Relaxed structures from a DFT study of the etch step HF(g) → F (on 1 In) + H (on 1 As) (HF splitting its H-F bond, starting over In and As) on bare In0.5Ga0.5As(110)

They can include metastable forms, forms that only their symmetry keeps from distorting, and reference structures, such as a clean host or a free molecule. Many lattices were held, and may come from another functional. Learned potentials proposed many of the starting structures, and made any amorphous part.

A slab (30 As, 1 F, 15 Ga, 1 H and 15 In atoms), relaxed in r2SCAN+rVV10 with the first 24 atoms held:
62
Lattice="10.1604 0 0 -0.0606 14.3474 0 0 0 22.5" pbc="T T F"
As 9.29 2.441 6
As 2.495 7.223 6.001
As 5.863 12.005 6.002
As 2.868 0.101 6.187
As 6.235 4.884 6.186
As 9.6 9.665 6.185
In 0.324 0.246 6.726
In 3.692 5.027 6.726
In 7.057 9.808 6.729
Ga 7.025 2.679 6.833
Ga 0.23 7.46 6.834
Ga 3.598 12.243 6.835
As 5.894 1.146 8.337
In 0.028 3.471 8.277
As 9.26 5.927 8.338
In 3.393 8.253 8.278
As 2.467 10.711 8.339
In 6.761 13.036 8.279
Ga 3.418 1.101 8.382
Ga 6.785 5.884 8.382
Ga -0.008 10.668 8.379
As 2.648 3.445 8.492
As 6.013 8.226 8.495
As 9.381 13.01 8.493
As 5.927 4.778 10.449
As 9.297 9.546 10.438
As 2.507 14.332 10.443
In 6.829 2.315 10.492
As 9.456 2.262 10.519
Ga 3.445 4.703 10.479
In 0.039 7.081 10.499
As 2.668 7.06 10.538
Ga 6.813 9.463 10.494
As 6.05 11.836 10.542
In 3.424 11.87 10.489
Ga 0.021 14.253 10.484
Ga 0.089 3.462 12.536
As 2.546 3.529 12.453
As 5.898 8.297 12.49
As 9.272 13.078 12.475
Ga 3.432 8.228 12.606
As 2.649 10.581 12.636
Ga 6.807 13.023 12.605
As 6.089 1.031 12.66
In 3.454 1.077 12.697
In 6.776 5.829 12.742
As 9.414 5.793 12.652
In 0.023 10.62 12.698
Ga 3.705 12.165 14.142
In 0.334 0.218 14.24
Ga 7.086 2.639 14.189
Ga 0.331 7.383 14.15
In 7.029 9.82 14.256
In 3.534 4.965 14.375
As 9.481 2.567 14.718
As 2.671 7.392 14.793
As 6.046 12.17 14.798
As 6.074 4.658 15.028
As 9.499 9.437 14.978
As 2.736 14.227 14.981
H 1.083 3.575 15.659
F 1.948 3.902 15.949

A slab (30 As, 1 F, 15 Ga, 1 H and 15 In atoms), relaxed in r2SCAN+rVV10 with the first 24 atoms held:
62
Lattice="10.1604 0 0 -0.0606 14.3474 0 0 0 22.5" pbc="T T F"
As 9.29 2.441 6
As 2.495 7.223 6.001
As 5.863 12.005 6.002
As 2.868 0.101 6.187
As 6.235 4.884 6.186
As 9.6 9.665 6.185
In 0.324 0.246 6.726
In 3.692 5.027 6.726
In 7.057 9.808 6.729
Ga 7.025 2.679 6.833
Ga 0.23 7.46 6.834
Ga 3.598 12.243 6.835
As 5.894 1.146 8.337
In 0.028 3.471 8.277
As 9.26 5.927 8.338
In 3.393 8.253 8.278
As 2.467 10.711 8.339
In 6.761 13.036 8.279
Ga 3.418 1.101 8.382
Ga 6.785 5.884 8.382
Ga -0.008 10.668 8.379
As 2.648 3.445 8.492
As 6.013 8.226 8.495
As 9.381 13.01 8.493
As 5.928 4.78 10.446
As 9.301 9.536 10.434
As 2.506 14.319 10.44
In 6.83 2.325 10.485
As 9.458 2.261 10.518
Ga 3.446 4.695 10.484
In 0.045 7.069 10.508
As 2.673 7.054 10.537
Ga 6.82 9.449 10.499
As 6.06 11.829 10.546
In 3.429 11.857 10.497
Ga 0.03 14.254 10.481
Ga 0.171 3.531 12.455
As 2.602 3.576 12.486
As 5.904 8.276 12.49
As 9.283 13.071 12.475
As 6.046 1.006 12.624
Ga 3.436 8.183 12.627
As 2.663 10.558 12.64
Ga 6.807 13.003 12.622
In 3.411 1.097 12.683
As 9.412 5.805 12.677
In 0.033 10.6 12.692
In 6.761 5.798 12.757
Ga 6.877 2.636 14.199
Ga 0.377 7.382 14.171
Ga 3.724 12.129 14.15
In 0.447 0.044 14.3
In 7.048 9.791 14.251
As 9.333 2.352 14.427
In 3.419 4.858 14.633
As 2.699 7.388 14.816
As 6.065 12.141 14.807
As 9.515 9.435 14.978
As 2.832 14.223 15.022
As 6.056 4.681 15.06
H 9.845 3.178 15.58
F 2.282 3.721 15.851

A slab (30 As, 1 F, 15 Ga, 1 H and 15 In atoms), relaxed in r2SCAN+rVV10 with the first 24 atoms held:
62
Lattice="10.1604 0 0 -0.0606 14.3474 0 0 0 22.5" pbc="T T F"
As 9.29 2.441 6
As 2.495 7.223 6.001
As 5.863 12.005 6.002
As 2.868 0.101 6.187
As 6.235 4.884 6.186
As 9.6 9.665 6.185
In 0.324 0.246 6.726
In 3.692 5.027 6.726
In 7.057 9.808 6.729
Ga 7.025 2.679 6.833
Ga 0.23 7.46 6.834
Ga 3.598 12.243 6.835
As 5.894 1.146 8.337
In 0.028 3.471 8.277
As 9.26 5.927 8.338
In 3.393 8.253 8.278
As 2.467 10.711 8.339
In 6.761 13.036 8.279
Ga 3.418 1.101 8.382
Ga 6.785 5.884 8.382
Ga -0.008 10.668 8.379
As 2.648 3.445 8.492
As 6.013 8.226 8.495
As 9.381 13.01 8.493
As 5.932 4.763 10.44
As 9.309 9.547 10.442
As 2.502 14.332 10.446
In 6.834 2.296 10.501
As 9.462 2.268 10.535
Ga 3.447 4.679 10.492
In 0.059 7.085 10.488
As 2.685 7.053 10.543
Ga 6.825 9.467 10.484
As 6.04 11.824 10.522
In 3.415 11.872 10.494
Ga 0.019 14.259 10.483
As 2.531 3.502 12.481
As 5.913 8.292 12.474
Ga 6.822 13.022 12.546
As 9.282 13.088 12.459
Ga 0.064 3.435 12.602
As 9.449 5.791 12.636
Ga 3.447 8.234 12.607
In 3.416 1.036 12.734
As 6.055 1.009 12.656
In 6.822 5.834 12.7
In 0.035 10.636 12.699
As 2.671 10.591 12.663
Ga 0.342 7.376 14.143
Ga 7.133 2.595 14.16
In 3.663 5.025 14.245
In 7.075 9.778 14.24
Ga 3.666 12.195 14.204
In 0.179 0.18 14.374
As 6.061 12.127 14.73
As 9.473 2.604 14.794
As 2.685 7.376 14.797
As 6.134 4.65 14.976
As 9.536 9.438 14.985
As 2.657 14.223 15.025
H 7.834 13.13 15.675
F 8.701 13.451 15.964

A slab (30 As, 1 F, 15 Ga, 1 H and 15 In atoms), relaxed in r2SCAN+rVV10 with the first 24 atoms held:
62
Lattice="10.1604 0 0 -0.0606 14.3474 0 0 0 22.5" pbc="T T F"
As 9.29 2.441 6
As 2.495 7.223 6.001
As 5.863 12.005 6.002
As 2.868 0.101 6.187
As 6.235 4.884 6.186
As 9.6 9.665 6.185
In 0.324 0.246 6.726
In 3.692 5.027 6.726
In 7.057 9.808 6.729
Ga 7.025 2.679 6.833
Ga 0.23 7.46 6.834
Ga 3.598 12.243 6.835
As 5.894 1.146 8.337
In 0.028 3.471 8.277
As 9.26 5.927 8.338
In 3.393 8.253 8.278
As 2.467 10.711 8.339
In 6.761 13.036 8.279
Ga 3.418 1.101 8.382
Ga 6.785 5.884 8.382
Ga -0.008 10.668 8.379
As 2.648 3.445 8.492
As 6.013 8.226 8.495
As 9.381 13.01 8.493
As 5.937 4.768 10.446
As 9.295 9.519 10.417
As 2.502 14.334 10.439
In 6.852 2.306 10.489
As 9.478 2.288 10.548
Ga 3.448 4.679 10.494
As 2.684 7.048 10.54
In 0.059 7.059 10.502
Ga 6.811 9.472 10.483
As 6.046 11.833 10.536
In 3.421 11.874 10.489
Ga 0.017 14.269 10.482
As 2.538 3.515 12.493
As 5.915 8.296 12.479
As 9.278 13.093 12.453
As 6.071 1.013 12.63
Ga 0.072 3.428 12.643
Ga 3.449 8.24 12.591
In 0.022 10.641 12.63
As 2.652 10.584 12.642
Ga 6.818 13.021 12.587
In 3.442 1.054 12.706
In 6.822 5.837 12.712
As 9.453 5.802 12.681
Ga 3.712 12.18 14.146
Ga 7.141 2.574 14.154
Ga 0.383 7.397 14.162
In 7.008 9.847 14.235
In 3.682 5.028 14.26
In 0.271 0.127 14.357
As 9.475 2.533 14.823
As 2.718 7.396 14.805
As 6.056 12.189 14.794
As 9.491 9.466 14.925
As 6.154 4.637 14.985
As 2.728 14.219 14.979
H 9.767 11.667 15.734
F 9.695 12.591 15.97

A slab (30 As, 1 F, 15 Ga, 1 H and 15 In atoms), relaxed in r2SCAN+rVV10 with the first 24 atoms held:
62
Lattice="10.1604 0 0 -0.0606 14.3474 0 0 0 22.5" pbc="T T F"
As 9.29 2.441 6
As 2.495 7.223 6.001
As 5.863 12.005 6.002
As 2.868 0.101 6.187
As 6.235 4.884 6.186
As 9.6 9.665 6.185
In 0.324 0.246 6.726
In 3.692 5.027 6.726
In 7.057 9.808 6.729
Ga 7.025 2.679 6.833
Ga 0.23 7.46 6.834
Ga 3.598 12.243 6.835
As 5.894 1.146 8.337
In 0.028 3.471 8.277
As 9.26 5.927 8.338
In 3.393 8.253 8.278
As 2.467 10.711 8.339
In 6.761 13.036 8.279
Ga 3.418 1.101 8.382
Ga 6.785 5.884 8.382
Ga -0.008 10.668 8.379
As 2.648 3.445 8.492
As 6.013 8.226 8.495
As 9.381 13.01 8.493
As 5.928 4.77 10.446
As 2.483 14.315 10.41
In 6.835 2.303 10.502
As 9.461 2.269 10.534
Ga 3.443 4.684 10.488
As 2.678 7.045 10.53
In 0.049 7.089 10.492
Ga 6.822 9.468 10.492
As 9.307 9.557 10.45
As 6.046 11.833 10.54
In 3.427 11.867 10.48
Ga -0.005 14.258 10.494
As 2.517 3.531 12.488
As 5.915 8.322 12.501
As 9.289 13.122 12.49
In 3.457 1.098 12.597
Ga 0.049 3.416 12.611
As 9.443 5.782 12.633
Ga 3.444 8.219 12.584
As 2.632 10.551 12.605
Ga 6.828 13.011 12.591
As 6.079 1.017 12.673
In 6.818 5.859 12.701
In -0.008 10.654 12.729
Ga 0.321 7.38 14.14
Ga 3.833 11.976 14.131
Ga 7.121 2.637 14.177
In 3.658 5.056 14.248
In 7.075 9.816 14.292
In 9.995 0.126 14.634
As 2.464 13.957 14.594
As 9.459 2.661 14.826
As 2.67 7.396 14.784
As 6.108 12.179 14.84
As 6.12 4.684 14.984
As 9.54 9.436 15.009
H 3.287 0.268 15.723
F 9.236 13.287 16.072

A slab (30 As, 1 F, 15 Ga, 1 H and 15 In atoms), relaxed in r2SCAN+rVV10 with the first 24 atoms held:
62
Lattice="10.1604 0 0 -0.0606 14.3474 0 0 0 22.5" pbc="T T F"
As 9.29 2.441 6
As 2.495 7.223 6.001
As 5.863 12.005 6.002
As 2.868 0.101 6.187
As 6.235 4.884 6.186
As 9.6 9.665 6.185
In 0.324 0.246 6.726
In 3.692 5.027 6.726
In 7.057 9.808 6.729
Ga 7.025 2.679 6.833
Ga 0.23 7.46 6.834
Ga 3.598 12.243 6.835
As 5.894 1.146 8.337
In 0.028 3.471 8.277
As 9.26 5.927 8.338
In 3.393 8.253 8.278
As 2.467 10.711 8.339
In 6.761 13.036 8.279
Ga 3.418 1.101 8.382
Ga 6.785 5.884 8.382
Ga -0.008 10.668 8.379
As 2.648 3.445 8.492
As 6.013 8.226 8.495
As 9.381 13.01 8.493
As 5.929 4.771 10.443
As 9.3 9.544 10.431
As 2.494 14.313 10.427
As 9.459 2.249 10.503
In 6.832 2.311 10.486
Ga 3.444 4.689 10.492
In 0.058 7.088 10.49
As 2.686 7.056 10.546
Ga 6.816 9.474 10.495
As 6.057 11.842 10.548
In 3.432 11.856 10.499
Ga 0.02 14.229 10.499
Ga 0.109 3.491 12.471
As 2.559 3.493 12.487
As 5.917 8.327 12.511
As 9.298 13.116 12.496
As 6.008 0.984 12.593
Ga 3.445 8.262 12.601
Ga 6.841 13.004 12.625
In 3.367 0.987 12.721
As 9.439 5.801 12.651
In 6.809 5.86 12.695
In 0.014 10.644 12.681
As 2.652 10.604 12.666
Ga 6.927 2.596 14.118
Ga 0.341 7.41 14.142
In 3.645 5.053 14.25
Ga 3.757 12.154 14.201
In 7.073 9.851 14.281
As 9.339 2.272 14.417
In 0.201 14.113 14.674
As 2.682 7.397 14.798
As 6.097 12.191 14.838
As 6.119 4.673 14.995
As 9.544 9.46 14.983
As 2.773 14.207 15.037
H 9.655 3.237 15.54
F 9.251 13.291 16.102

A slab (30 As, 1 F, 15 Ga, 1 H and 15 In atoms), relaxed in r2SCAN+rVV10 with the first 24 atoms held:
62
Lattice="10.1604 0 0 -0.0606 14.3474 0 0 0 22.5" pbc="T T F"
As 9.29 2.441 6
As 2.495 7.223 6.001
As 5.863 12.005 6.002
As 2.868 0.101 6.187
As 6.235 4.884 6.186
As 9.6 9.665 6.185
In 0.324 0.246 6.726
In 3.692 5.027 6.726
In 7.057 9.808 6.729
Ga 7.025 2.679 6.833
Ga 0.23 7.46 6.834
Ga 3.598 12.243 6.835
As 5.894 1.146 8.337
In 0.028 3.471 8.277
As 9.26 5.927 8.338
In 3.393 8.253 8.278
As 2.467 10.711 8.339
In 6.761 13.036 8.279
Ga 3.418 1.101 8.382
Ga 6.785 5.884 8.382
Ga -0.008 10.668 8.379
As 2.648 3.445 8.492
As 6.013 8.226 8.495
As 9.381 13.01 8.493
As 5.932 4.753 10.436
As 9.303 9.534 10.436
As 2.499 14.34 10.443
In 6.836 2.286 10.511
As 9.464 2.269 10.535
Ga 3.449 4.668 10.498
As 2.69 7.048 10.546
In 0.06 7.07 10.498
Ga 6.827 9.474 10.479
As 6.034 11.828 10.521
In 3.409 11.888 10.483
Ga 0.016 14.259 10.487
As 2.526 3.489 12.485
As 5.912 8.286 12.465
Ga 6.894 13.105 12.46
As 9.329 13.142 12.486
Ga 0.057 3.396 12.628
As 9.452 5.772 12.641
Ga 3.436 8.226 12.619
As 2.621 10.575 12.623
As 6.042 1.032 12.684
In 6.821 5.816 12.694
In -0.014 10.664 12.678
In 3.389 1.013 12.753
Ga 0.362 7.346 14.143
Ga 7.167 2.602 14.193
In 3.672 5.004 14.242
Ga 3.457 12.203 14.201
In 7.182 9.603 14.282
As 5.911 11.913 14.43
In 0.052 0.069 14.636
As 9.492 2.6 14.82
As 2.7 7.357 14.803
As 6.138 4.658 14.983
As 9.626 9.439 15.015
As 2.629 14.247 15.057
H 6.425 12.735 15.586
F 9.024 13.285 15.867
